Relaxed structures from a DFT study of Al on Si's site at the Si core of the basal 90° Shockley partial in SiC (P63mc)

They can include metastable forms and reference structures, such as a clean host or a free molecule. Learned potentials proposed many of the starting structures, and made any amorphous part.

Carriers that the clean core traps (448 C and 448 Si atoms, charge -2), relaxed in r2SCAN:
896
Lattice="19.5527 -20.1928 -1.5565 17.7566 20.1928 1.5522 0 0 12.3107" pbc="T T T"
Si 8.973 -2.384 -0.185
C 8.889 -5.504 -0.063
C 17.577 -17.966 -0.015
Si 19.37 -17.341 -0.007
C 19.457 -15.448 -0.011
Si 15.945 -14.797 -0.01
Si 21.245 -14.826 -0.012
C 15.976 -12.905 -0.011
C 21.291 -12.92 -0.012
Si 14.212 -12.277 -0.011
Si 19.519 -12.29 -0.012
Si 24.858 -12.31 -0.019
C 14.207 -10.402 -0.012
C 19.523 -10.395 -0.011
C 24.867 -10.396 -0.014
Si 12.432 -9.791 -0.014
Si 17.745 -9.767 -0.011
Si 23.085 -9.755 -0.012
Si 28.432 -9.76 -0.016
C 12.412 -7.917 -0.019
C 17.72 -7.873 -0.011
C 23.076 -7.844 -0.01
C 28.441 -7.832 -0.009
Si 8.884 -7.353 -0.035
Si 14.172 -7.283 -0.012
Si 19.49 -7.241 -0.009
Si 24.857 -7.197 -0.01
Si 30.233 -7.205 -0.017
C 14.131 -5.405 -0.009
C 19.436 -5.35 -0.008
C 24.83 -5.285 -0.004
C 30.26 -5.29 -0.021
Si 10.645 -4.886 -0.019
Si 5.407 -4.81 -0.021
Si 15.876 -4.747 -0.007
Si 21.202 -4.706 -0.009
Si 32.08 -4.689 -0.012
Si 26.619 -4.617 0.03
C 10.652 -3.055 -0.009
C 5.488 -2.925 -0.019
C 15.775 -2.857 0.001
C 21.088 -2.81 -0.011
C 32.162 -2.785 -0.017
Si 13.99 -2.252 0.003
Si 3.787 -2.234 0.01
Si 19.268 -2.197 -0.005
Si 24.644 -2.115 0.012
Si 30.374 -2.107 -0.029
C 13.783 -0.365 0.027
C 19.054 -0.312 -0.002
C 36.009 -0.306 -0.006
C 26.565 -2.686 0.089
C 4.05 -0.345 0.071
Si 5.928 0.248 0.124
Si 11.988 0.231 0.071
Si 27.168 0.536 0.37
Si 9.401 0.208 1.201
C 8.07 -3.027 1.362
Si 25.078 0.532 1.404
C 8.963 2.097 1.413
C 20.23 -17.981 1.532
Si 22.035 -17.364 1.534
C 22.121 -15.465 1.529
C 16.809 -15.432 1.527
Si 18.588 -14.813 1.526
Si 23.922 -14.85 1.522
C 13.33 -12.883 1.528
C 18.631 -12.913 1.527
C 23.961 -12.937 1.521
Si 16.864 -12.284 1.527
Si 22.185 -12.296 1.526
C 11.551 -10.411 1.526
C 16.862 -10.398 1.527
C 22.193 -10.392 1.527
C 27.54 -10.408 1.522
Si 9.775 -9.808 1.524
Si 15.088 -9.778 1.527
Si 20.411 -9.762 1.528
Si 25.76 -9.754 1.525
C 9.765 -7.943 1.511
C 15.063 -7.893 1.525
C 20.391 -7.861 1.529
C 25.761 -7.831 1.529
Si 11.53 -7.325 1.526
Si 16.825 -7.256 1.529
Si 22.167 -7.225 1.529
Si 27.548 -7.187 1.534
C 6.256 -5.456 1.515
C 11.509 -5.464 1.529
C 16.773 -5.371 1.532
C 22.119 -5.33 1.531
C 27.556 -5.268 1.546
Si 8.029 -4.875 1.457
Si 13.243 -4.786 1.529
Si 18.528 -4.726 1.531
Si 23.894 -4.674 1.533
Si 29.383 -4.657 1.532
C 2.886 -2.872 1.541
C 13.169 -2.896 1.542
C 18.414 -2.833 1.534
C 23.777 -2.781 1.536
C 29.453 -2.76 1.533
Si 6.37 -2.355 1.526
Si 11.396 -2.309 1.526
Si 16.612 -2.216 1.541
Si 21.941 -2.174 1.533
Si 33.116 -2.173 1.527
C 21.69 -0.291 1.531
C 33.36 -0.284 1.5
Si 19.892 0.328 1.54
Si 35.159 0.338 1.522
Si 29.927 0.396 1.524
C 14.377 2.179 1.55
C 19.721 2.222 1.542
Si 5.176 2.797 1.541
Si 10.746 2.759 1.516
Si 16.149 2.822 1.545
Si 21.466 2.865 1.54
Si 31.859 2.891 1.541
C 5.25 4.699 1.536
C 10.687 4.662 1.53
C 16.066 4.713 1.542
C 21.396 4.751 1.545
C 31.924 4.779 1.543
Si 7.055 5.309 1.51
Si 12.467 5.316 1.538
Si 17.837 5.355 1.543
Si 28.429 5.454 1.547
C 7.083 7.231 1.526
C 12.446 7.227 1.541
C 17.799 7.25 1.543
C 23.12 7.283 1.547
C 28.429 7.321 1.543
Si 10.655 7.854 1.538
Si 16.013 7.869 1.543
Si 21.343 7.887 1.544
Si 26.654 7.914 1.548
C 10.658 9.773 1.541
C 16.007 9.764 1.544
C 21.329 9.765 1.542
C 26.645 9.776 1.538
Si 14.228 10.402 1.543
Si 19.558 10.396 1.543
Si 24.869 10.382 1.54
C 14.251 12.307 1.546
C 19.572 12.286 1.544
C 24.866 12.25 1.535
Si 16.039 12.93 1.546
Si 21.347 12.899 1.542
C 16.095 14.822 1.548
C 21.388 14.78 1.543
Si 17.89 15.45 1.549
Si 27.66 -2.092 1.606
C 11.153 -0.421 1.592
C 1.34 -0.317 1.55
C 16.39 -0.33 1.558
Si 3.147 0.307 1.569
Si 14.568 0.285 1.583
C 3.351 2.194 1.551
C 30.082 2.288 1.557
C 24.908 2.386 1.551
Si 26.662 2.989 1.602
C 26.666 4.846 1.573
Si 23.148 5.403 1.551
C 18.002 17.344 1.555
Si 16.254 17.995 1.552
C 28.155 -0.239 1.736
C 6.742 -0.521 1.759
C 8.275 -0.526 2.473
Si 8.807 -2.354 2.905
Si 8.883 -7.34 3.045
C 8.878 -5.48 3.02
Si 10.618 -4.83 3.049
Si 24.684 -2.119 3.044
C 30.819 -0.251 3.014
C 24.407 -0.236 3.002
Si 22.553 0.36 3.05
Si 32.562 0.362 3.05
Si 7.937 2.723 2.972
C 7.955 4.644 3.026
C 17.573 -17.966 3.065
Si 19.364 -17.343 3.066
C 19.455 -15.448 3.067
Si 15.954 -14.787 3.066
Si 21.244 -14.823 3.067
C 15.983 -12.898 3.067
C 21.29 -12.919 3.064
Si 14.214 -12.28 3.068
Si 19.518 -12.289 3.066
Si 24.859 -12.312 3.058
C 14.209 -10.405 3.067
C 19.523 -10.395 3.067
C 24.868 -10.397 3.064
Si 12.435 -9.796 3.064
Si 17.745 -9.767 3.067
Si 23.085 -9.756 3.066
Si 28.432 -9.76 3.064
C 12.418 -7.927 3.059
C 17.72 -7.874 3.067
C 23.076 -7.844 3.067
C 28.441 -7.832 3.073
Si 14.174 -7.284 3.063
Si 19.489 -7.242 3.068
Si 24.858 -7.199 3.068
Si 30.233 -7.206 3.074
C 14.133 -5.406 3.064
C 19.435 -5.351 3.07
C 24.831 -5.289 3.069
C 30.262 -5.291 3.083
Si 5.408 -4.817 3.065
Si 15.875 -4.746 3.07
Si 21.201 -4.707 3.07
Si 32.086 -4.698 3.074
Si 26.621 -4.62 3.075
C 5.494 -2.941 3.072
C 10.575 -2.936 3.056
C 15.772 -2.853 3.078
C 21.082 -2.815 3.071
C 32.181 -2.805 3.078
C 26.572 -2.689 3.078
Si 3.782 -2.245 3.08
Si 13.981 -2.246 3.085
Si 19.265 -2.198 3.074
Si 30.411 -2.112 3.07
C 3.969 -0.351 3.11
C 13.698 -0.365 3.14
C 19.044 -0.314 3.073
C 35.997 -0.303 3.074
Si 5.759 0.245 3.145
Si 0.501 0.325 3.094
Si 17.245 0.312 3.086
C 6.064 2.134 3.067
C 11.658 2.12 3.086
C 17.066 2.206 3.082
C 22.351 2.248 3.081
C 32.709 2.254 3.075
C 27.524 2.375 3.148
Si 13.447 2.782 3.089
Si 18.821 2.843 3.079
Si 24.069 2.929 3.101
Si 34.488 2.871 3.077
Si 29.277 2.995 3.091
C 13.375 4.682 3.08
C 18.74 4.731 3.081
C 24.03 4.802 3.1
C 29.302 4.849 3.082
Si 9.757 5.278 3.065
Si 15.155 5.335 3.082
Si 20.5 5.373 3.082
Si 25.785 5.442 3.107
Si 31.075 5.434 3.082
C 9.762 7.209 3.075
C 15.123 7.239 3.082
C 20.464 7.263 3.083
C 25.772 7.31 3.091
Si 7.98 7.863 3.069
Si 13.334 7.86 3.082
Si 18.683 7.878 3.082
Si 23.996 7.903 3.086
Si 29.315 7.917 3.082
C 13.332 9.767 3.083
C 18.672 9.765 3.082
C 23.984 9.77 3.08
Si 11.552 10.419 3.081
Si 16.898 10.399 3.082
Si 22.212 10.39 3.081
C 11.568 12.342 3.084
C 16.918 12.296 3.084
C 22.217 12.27 3.08
Si 18.699 12.919 3.084
Si 23.99 12.869 3.073
Si 13.365 12.951 3.083
C 13.411 14.849 3.085
C 18.752 14.806 3.086
Si 20.537 15.429 3.084
Si 15.22 15.466 3.087
C 15.327 17.362 3.088
Si 18.908 17.982 3.094
Si 11.819 0.221 3.187
Si 27.877 0.562 3.443
Si 8.333 0.217 4.296
C 8.056 -3.006 4.496
Si 29.968 0.537 4.471
C 8.792 2.083 4.503
C 20.228 -17.978 4.606
Si 22.036 -17.356 4.612
C 22.121 -15.462 4.603
C 16.807 -15.435 4.606
Si 23.919 -14.852 4.596
Si 18.589 -14.811 4.607
C 13.327 -12.891 4.607
C 18.63 -12.912 4.606
C 23.961 -12.937 4.597
Si 16.864 -12.283 4.607
Si 22.184 -12.296 4.602
C 11.552 -10.411 4.603
C 16.862 -10.397 4.606
C 22.193 -10.393 4.604
C 27.54 -10.408 4.599
Si 9.776 -9.809 4.599
Si 15.088 -9.775 4.605
Si 20.411 -9.761 4.606
Si 25.761 -9.753 4.603
C 9.766 -7.945 4.584
C 15.062 -7.891 4.604
C 20.393 -7.859 4.607
C 25.76 -7.829 4.607
Si 11.529 -7.323 4.589
Si 16.825 -7.256 4.606
Si 22.17 -7.222 4.607
Si 27.544 -7.179 4.612
C 6.257 -5.462 4.597
C 11.507 -5.458 4.582
C 16.772 -5.371 4.609
C 22.125 -5.324 4.608
C 27.535 -5.245 4.624
Si 8.02 -4.866 4.556
Si 13.249 -4.798 4.603
Si 18.528 -4.725 4.61
Si 23.904 -4.668 4.606
Si 29.339 -4.606 4.609
C 2.889 -2.867 4.621
C 13.183 -2.918 4.613
C 18.413 -2.833 4.613
C 23.811 -2.766 4.599
C 29.338 -2.634 4.605
Si 11.416 -2.362 4.626
Si 6.374 -2.295 4.608
Si 16.613 -2.216 4.617
Si 21.952 -2.172 4.603
Si 33.126 -2.173 4.608
C 1.357 -0.319 4.641
C 16.404 -0.33 4.624
C 21.691 -0.292 4.58
C 33.358 -0.284 4.606
Si 14.594 0.288 4.64
Si 19.89 0.327 4.602
Si 35.158 0.34 4.618
Si 25.116 0.388 4.6
C 3.364 2.19 4.634
C 14.393 2.181 4.623
C 19.716 2.221 4.616
C 24.954 2.286 4.632
C 30.14 2.388 4.619
Si 10.676 2.686 4.597
Si 5.197 2.785 4.631
Si 16.157 2.825 4.621
Si 21.46 2.865 4.617
Si 31.894 2.935 4.618
C 10.654 4.621 4.61
C 5.257 4.689 4.615
C 16.071 4.715 4.619
C 21.393 4.751 4.621
C 26.664 4.833 4.649
C 31.942 4.808 4.619
Si 7.062 5.294 4.587
Si 12.45 5.296 4.617
Si 17.839 5.356 4.62
Si 23.141 5.415 4.627
Si 28.43 5.445 4.631
C 7.086 7.223 4.605
C 12.438 7.216 4.618
C 17.8 7.252 4.621
C 23.116 7.29 4.624
C 28.429 7.315 4.623
Si 10.654 7.854 4.615
Si 16.014 7.87 4.62
Si 21.34 7.89 4.622
Si 26.655 7.913 4.627
C 10.658 9.773 4.618
C 16.007 9.765 4.621
C 21.328 9.767 4.62
C 26.645 9.774 4.616
Si 14.229 10.404 4.621
Si 19.557 10.396 4.621
Si 24.87 10.384 4.617
C 14.25 12.311 4.622
C 19.571 12.285 4.622
C 24.867 12.255 4.612
Si 16.039 12.931 4.623
Si 21.346 12.898 4.62
C 16.094 14.823 4.625
C 21.388 14.778 4.621
Si 17.89 15.452 4.626
C 18.001 17.348 4.632
Si 16.25 17.997 4.629
Si 27.382 -2.064 4.673
C 6.589 -0.401 4.688
Si 3.174 0.301 4.665
Si 26.668 2.971 4.674
C 11.024 -0.534 4.836
C 26.89 -0.233 4.798
C 9.481 -0.553 5.512
Si 8.973 -2.384 5.97
C 17.578 -17.966 6.14
Si 19.37 -17.341 6.148
C 19.457 -15.448 6.144
Si 15.945 -14.797 6.145
Si 21.246 -14.826 6.143
C 15.976 -12.905 6.144
C 21.291 -12.92 6.143
Si 14.212 -12.277 6.144
Si 19.519 -12.29 6.144
Si 24.858 -12.31 6.136
C 14.207 -10.402 6.143
C 19.523 -10.395 6.144
C 24.867 -10.396 6.141
Si 12.432 -9.791 6.142
Si 17.745 -9.767 6.144
Si 23.085 -9.755 6.143
Si 28.432 -9.76 6.139
C 12.412 -7.917 6.136
C 17.72 -7.873 6.145
C 23.076 -7.844 6.145
C 28.441 -7.832 6.146
Si 8.884 -7.353 6.12
Si 14.172 -7.283 6.143
Si 19.49 -7.241 6.146
Si 24.857 -7.197 6.146
Si 30.233 -7.205 6.138
C 8.889 -5.504 6.092
C 14.131 -5.405 6.146
C 19.437 -5.35 6.148
C 30.26 -5.29 6.134
Si 10.645 -4.886 6.136
Si 5.407 -4.81 6.134
Si 15.876 -4.747 6.149
Si 21.202 -4.706 6.146
Si 32.08 -4.689 6.143
C 10.652 -3.055 6.146
C 5.488 -2.925 6.136
C 21.088 -2.81 6.144
C 32.162 -2.785 6.139
Si 19.268 -2.197 6.15
Si 30.374 -2.107 6.126
C 24.231 -0.26 6.104
C 36.009 -0.306 6.149
C 30.64 -0.218 6.079
Si 22.487 0.351 6.129
Si 32.497 0.372 6.126
C 11.684 2.123 6.142
Si 7.945 2.722 6.091
C 7.957 4.646 6.126
Si 9.758 5.284 6.145
Si 7.981 7.863 6.147
C 24.83 -5.285 6.152
Si 26.619 -4.618 6.185
C 15.775 -2.857 6.156
C 26.565 -2.686 6.245
Si 13.99 -2.252 6.159
Si 3.787 -2.234 6.165
Si 24.645 -2.115 6.168
C 13.783 -0.365 6.183
C 4.05 -0.345 6.226
C 19.054 -0.312 6.153
Si 11.988 0.231 6.226
Si 0.494 0.326 6.165
Si 17.24 0.311 6.166
C 6.096 2.141 6.183
C 17.064 2.204 6.162
C 22.342 2.247 6.152
C 32.697 2.255 6.154
C 27.514 2.354 6.226
Si 13.46 2.795 6.153
Si 18.821 2.84 6.159
Si 24.063 2.933 6.154
Si 29.271 2.946 6.175
Si 34.48 2.864 6.156
C 13.381 4.689 6.155
C 18.74 4.729 6.159
C 24.028 4.803 6.159
C 29.294 4.82 6.168
Si 15.158 5.338 6.156
Si 20.5 5.372 6.161
Si 25.785 5.441 6.181
Si 31.067 5.42 6.159
C 9.763 7.212 6.152
C 15.125 7.24 6.158
C 20.464 7.262 6.161
C 25.771 7.309 6.168
Si 13.334 7.859 6.156
Si 18.683 7.878 6.16
Si 23.996 7.902 6.163
Si 29.315 7.917 6.16
C 13.334 9.765 6.158
C 18.672 9.765 6.16
C 23.985 9.77 6.157
Si 11.554 10.414 6.158
Si 16.898 10.399 6.16
Si 22.212 10.39 6.158
C 11.573 12.331 6.162
C 16.918 12.297 6.162
C 22.217 12.269 6.158
Si 13.367 12.948 6.163
Si 18.699 12.919 6.161
Si 23.991 12.866 6.153
C 13.416 14.846 6.167
C 18.752 14.807 6.163
Si 20.537 15.431 6.163
Si 15.223 15.466 6.165
C 15.332 17.362 6.169
Si 18.91 17.982 6.174
Si 5.928 0.248 6.279
Si 27.168 0.536 6.525
Si 9.401 0.208 7.356
C 8.07 -3.027 7.518
Si 8.029 -4.875 7.612
Si 25.078 0.532 7.559
C 8.963 2.097 7.568
C 20.23 -17.981 7.688
Si 22.035 -17.364 7.69
C 22.121 -15.465 7.684
C 16.809 -15.432 7.682
Si 18.588 -14.813 7.682
Si 23.922 -14.85 7.678
C 13.33 -12.883 7.684
C 18.631 -12.913 7.683
C 23.961 -12.937 7.677
Si 16.864 -12.284 7.682
Si 22.185 -12.296 7.681
C 11.551 -10.411 7.682
C 16.862 -10.398 7.682
C 22.193 -10.392 7.682
C 27.54 -10.408 7.678
Si 9.775 -9.808 7.679
Si 15.088 -9.778 7.682
Si 20.411 -9.762 7.683
Si 25.76 -9.754 7.68
C 9.765 -7.943 7.666
C 15.063 -7.893 7.681
C 20.391 -7.861 7.684
C 25.761 -7.831 7.684
Si 11.53 -7.325 7.681
Si 16.825 -7.256 7.684
Si 22.167 -7.225 7.684
Si 27.548 -7.187 7.689
C 6.256 -5.456 7.671
C 11.509 -5.464 7.684
C 16.773 -5.371 7.687
C 22.119 -5.33 7.686
C 27.556 -5.268 7.701
Si 13.243 -4.786 7.685
Si 18.528 -4.726 7.687
Si 23.894 -4.674 7.689
Si 29.383 -4.657 7.687
C 2.886 -2.872 7.696
C 13.169 -2.896 7.697
C 18.414 -2.833 7.69
C 23.777 -2.781 7.691
C 29.453 -2.76 7.688
Si 6.37 -2.355 7.681
Si 11.396 -2.309 7.681
Si 16.612 -2.216 7.697
Si 21.941 -2.174 7.688
Si 33.116 -2.173 7.682
C 11.153 -0.42 7.747
C 1.34 -0.317 7.705
C 16.39 -0.33 7.714
C 21.691 -0.291 7.686
C 33.36 -0.285 7.656
Si 3.147 0.307 7.724
Si 14.568 0.285 7.739
Si 19.892 0.328 7.696
Si 35.159 0.338 7.677
Si 29.927 0.396 7.68
C 3.351 2.194 7.706
C 14.377 2.179 7.705
C 19.721 2.222 7.697
C 30.082 2.288 7.712
C 24.908 2.386 7.706
Si 5.176 2.797 7.697
Si 10.746 2.759 7.672
Si 16.149 2.822 7.701
Si 21.466 2.865 7.695
Si 31.859 2.891 7.696
C 5.25 4.699 7.691
C 10.687 4.662 7.685
C 16.066 4.713 7.698
C 21.396 4.75 7.7
C 26.666 4.846 7.729
C 31.924 4.779 7.698
Si 7.055 5.309 7.665
Si 12.467 5.316 7.694
Si 17.837 5.355 7.698
Si 23.148 5.403 7.706
Si 28.429 5.454 7.703
C 7.083 7.231 7.682
C 12.446 7.227 7.696
C 17.799 7.25 7.698
C 23.12 7.283 7.703
C 28.429 7.321 7.698
Si 10.655 7.854 7.693
Si 16.013 7.869 7.698
Si 21.343 7.887 7.7
Si 26.654 7.914 7.704
C 10.658 9.773 7.697
C 16.007 9.764 7.699
C 21.329 9.765 7.698
C 26.645 9.776 7.694
Si 14.228 10.402 7.699
Si 19.558 10.396 7.699
Si 24.869 10.382 7.695
C 14.251 12.307 7.701
C 19.572 12.286 7.699
C 24.866 12.25 7.69
Si 16.039 12.93 7.701
Si 21.347 12.899 7.697
C 16.095 14.822 7.704
C 21.388 14.78 7.698
Si 17.89 15.45 7.704
C 18.002 17.344 7.71
Si 16.254 17.995 7.707
Si 27.66 -2.092 7.762
Si 26.662 2.989 7.757
C 6.742 -0.521 7.915
C 28.155 -0.239 7.891
C 8.275 -0.526 8.628
Si 8.807 -2.354 9.061
Si 7.937 2.723 9.127
C 17.573 -17.966 9.22
Si 19.364 -17.343 9.221
C 19.455 -15.448 9.222
Si 15.954 -14.787 9.221
Si 21.244 -14.823 9.222
C 15.983 -12.898 9.223
C 21.29 -12.919 9.22
Si 14.214 -12.28 9.224
Si 19.518 -12.289 9.222
Si 24.859 -12.312 9.213
C 14.209 -10.405 9.222
C 19.523 -10.395 9.222
C 24.868 -10.397 9.219
Si 12.435 -9.796 9.22
Si 17.745 -9.767 9.222
Si 23.085 -9.756 9.221
Si 28.432 -9.76 9.219
C 12.418 -7.927 9.215
C 17.72 -7.874 9.223
C 23.076 -7.844 9.223
C 28.441 -7.832 9.228
Si 8.883 -7.34 9.201
Si 14.174 -7.284 9.219
Si 19.489 -7.242 9.223
Si 24.858 -7.199 9.224
Si 30.233 -7.206 9.229
C 8.878 -5.48 9.175
C 14.133 -5.406 9.22
C 19.435 -5.351 9.226
C 24.831 -5.289 9.224
C 30.262 -5.291 9.238
Si 5.408 -4.817 9.22
Si 10.618 -4.83 9.205
Si 15.875 -4.746 9.226
Si 21.201 -4.707 9.225
Si 32.086 -4.698 9.229
Si 26.621 -4.62 9.23
C 5.494 -2.941 9.228
C 10.575 -2.936 9.211
C 15.772 -2.853 9.233
C 21.082 -2.815 9.226
C 32.181 -2.805 9.233
C 26.572 -2.689 9.234
Si 3.782 -2.245 9.236
Si 13.981 -2.246 9.241
Si 19.265 -2.198 9.229
Si 24.684 -2.119 9.2
Si 30.412 -2.112 9.225
C 19.044 -0.314 9.228
C 30.819 -0.251 9.169
C 35.997 -0.303 9.23
C 24.407 -0.236 9.157
Si 0.501 0.325 9.249
Si 17.245 0.312 9.241
Si 22.553 0.36 9.205
Si 32.562 0.362 9.205
C 6.064 2.134 9.223
C 11.658 2.12 9.241
C 17.066 2.206 9.237
C 22.351 2.248 9.236
C 32.709 2.254 9.23
Si 13.447 2.782 9.245
Si 18.821 2.843 9.234
Si 34.488 2.871 9.232
Si 29.277 2.994 9.246
C 7.955 4.644 9.182
C 13.375 4.682 9.236
C 18.74 4.731 9.236
C 29.302 4.849 9.238
Si 9.757 5.278 9.22
Si 15.155 5.335 9.238
Si 20.5 5.373 9.238
Si 31.075 5.434 9.237
C 9.762 7.209 9.23
C 15.123 7.239 9.237
C 20.464 7.263 9.238
C 25.772 7.31 9.247
Si 7.98 7.863 9.225
Si 13.334 7.86 9.237
Si 18.683 7.878 9.237
Si 23.996 7.903 9.241
Si 29.315 7.917 9.238
C 13.332 9.767 9.238
C 18.672 9.765 9.237
C 23.984 9.77 9.235
Si 11.552 10.419 9.236
Si 16.898 10.399 9.238
Si 22.212 10.39 9.236
C 11.568 12.342 9.24
C 16.918 12.296 9.239
C 22.217 12.27 9.235
Si 18.699 12.919 9.239
Si 23.99 12.869 9.229
Si 13.365 12.951 9.239
C 13.411 14.849 9.24
C 18.752 14.806 9.242
Si 20.537 15.429 9.24
Si 15.22 15.466 9.242
C 15.327 17.362 9.243
Si 18.908 17.982 9.249
C 3.969 -0.351 9.266
C 13.698 -0.365 9.295
Si 5.759 0.245 9.3
Si 11.819 0.221 9.342
C 27.524 2.375 9.303
Si 24.069 2.929 9.256
C 24.03 4.802 9.256
Si 25.785 5.442 9.262
Si 27.877 0.562 9.598
Si 8.333 0.217 10.451
Si 29.968 0.537 10.626
C 9.766 -7.945 10.739
Si 11.529 -7.323 10.745
C 11.507 -5.458 10.737
Si 8.02 -4.866 10.711
C 8.056 -3.006 10.651
C 21.691 -0.292 10.736
C 8.792 2.083 10.658
Si 7.062 5.294 10.742
C 20.228 -17.978 10.762
Si 22.036 -17.356 10.767
C 22.121 -15.462 10.759
C 16.807 -15.435 10.761
Si 23.919 -14.852 10.752
Si 18.589 -14.811 10.763
C 13.327 -12.891 10.763
C 18.63 -12.912 10.761
C 23.961 -12.937 10.753
Si 16.864 -12.283 10.762
Si 22.184 -12.296 10.758
C 11.552 -10.411 10.759
C 16.862 -10.397 10.762
C 22.193 -10.393 10.76
C 27.54 -10.408 10.755
Si 9.776 -9.809 10.754
Si 15.088 -9.775 10.76
Si 20.411 -9.761 10.761
Si 25.761 -9.753 10.758
C 15.062 -7.891 10.759
C 20.393 -7.859 10.762
C 25.76 -7.829 10.762
Si 16.825 -7.256 10.761
Si 22.17 -7.222 10.762
Si 27.544 -7.179 10.767
C 6.257 -5.462 10.752
C 16.772 -5.371 10.764
C 22.125 -5.324 10.764
C 27.535 -5.245 10.78
Si 13.249 -4.798 10.759
Si 18.528 -4.725 10.765
Si 23.904 -4.668 10.762
Si 29.339 -4.606 10.764
C 2.889 -2.867 10.776
C 13.183 -2.918 10.768
C 18.413 -2.833 10.768
C 23.811 -2.766 10.754
C 29.338 -2.634 10.76
Si 11.416 -2.362 10.781
Si 6.374 -2.295 10.764
Si 16.613 -2.216 10.772
Si 21.952 -2.172 10.758
Si 33.126 -2.173 10.763
Si 27.382 -2.064 10.828
C 6.589 -0.401 10.843
C 1.357 -0.319 10.796
C 16.404 -0.33 10.779
C 33.358 -0.284 10.761
Si 3.174 0.301 10.82
Si 14.594 0.288 10.795
Si 19.89 0.327 10.757
Si 35.158 0.34 10.773
Si 25.116 0.388 10.756
C 3.364 2.19 10.789
C 14.393 2.181 10.778
C 19.716 2.221 10.772
C 24.954 2.286 10.788
C 30.14 2.388 10.775
Si 10.676 2.686 10.752
Si 5.197 2.785 10.786
Si 16.157 2.825 10.776
Si 21.46 2.865 10.772
Si 31.894 2.935 10.773
Si 26.668 2.971 10.83
C 10.654 4.621 10.766
C 5.257 4.689 10.771
C 16.071 4.715 10.775
C 21.393 4.751 10.776
C 26.664 4.833 10.804
C 31.942 4.808 10.774
Si 12.45 5.296 10.772
Si 17.839 5.356 10.775
Si 23.141 5.415 10.782
Si 28.43 5.445 10.787
C 7.086 7.223 10.76
C 12.438 7.216 10.773
C 17.8 7.252 10.776
C 23.116 7.29 10.78
C 28.429 7.315 10.779
Si 10.654 7.854 10.77
Si 16.014 7.87 10.775
Si 21.34 7.89 10.777
Si 26.655 7.913 10.782
C 10.658 9.773 10.774
C 16.007 9.765 10.776
C 21.328 9.767 10.775
C 26.645 9.774 10.771
Si 14.229 10.404 10.776
Si 19.557 10.396 10.776
Si 24.87 10.384 10.773
C 14.251 12.311 10.778
C 19.571 12.285 10.777
C 24.867 12.255 10.767
Si 16.039 12.931 10.778
Si 21.346 12.898 10.775
C 16.094 14.823 10.78
C 21.388 14.778 10.776
Si 17.89 15.452 10.781
C 18.001 17.348 10.787
Si 16.25 17.997 10.784
C 11.024 -0.534 10.991
C 26.89 -0.232 10.953
C 9.481 -0.553 11.667
C 30.639 -0.217 12.234
Si 7.945 2.722 12.246
C 24.231 -0.26 12.259
Si 0.494 0.326 12.321
Si 17.24 0.311 12.321
Si 22.487 0.351 12.285
Si 32.497 0.373 12.281
C 6.096 2.141 12.338
C 11.684 2.123 12.297
C 17.064 2.204 12.318
C 22.342 2.247 12.307
C 32.697 2.255 12.31
Si 13.46 2.795 12.308
Si 18.821 2.84 12.314
Si 24.063 2.933 12.31
Si 29.271 2.946 12.33
Si 34.48 2.864 12.311
C 7.957 4.646 12.281
C 13.381 4.689 12.311
C 18.74 4.729 12.315
C 24.028 4.803 12.314
C 29.295 4.82 12.324
Si 9.758 5.284 12.3
Si 15.158 5.338 12.312
Si 20.5 5.372 12.316
Si 25.785 5.441 12.336
Si 31.067 5.42 12.315
C 9.763 7.212 12.307
C 15.125 7.24 12.314
C 20.464 7.262 12.316
C 25.771 7.309 12.323
Si 7.981 7.863 12.302
Si 13.334 7.859 12.311
Si 18.683 7.878 12.316
Si 23.996 7.902 12.318
Si 29.315 7.917 12.315
C 13.334 9.765 12.313
C 18.672 9.765 12.315
C 23.985 9.77 12.312
Si 11.554 10.414 12.314
Si 16.898 10.399 12.316
Si 22.212 10.39 12.314
C 11.573 12.331 12.317
C 16.918 12.297 12.317
C 22.217 12.269 12.313
Si 13.367 12.948 12.319
Si 18.699 12.919 12.316
Si 23.991 12.866 12.308
C 13.416 14.846 12.322
C 18.752 14.807 12.319
Si 20.537 15.431 12.318
Si 15.223 15.466 12.321
C 15.332 17.362 12.324
Si 18.91 17.982 12.33
C 27.514 2.354 12.381
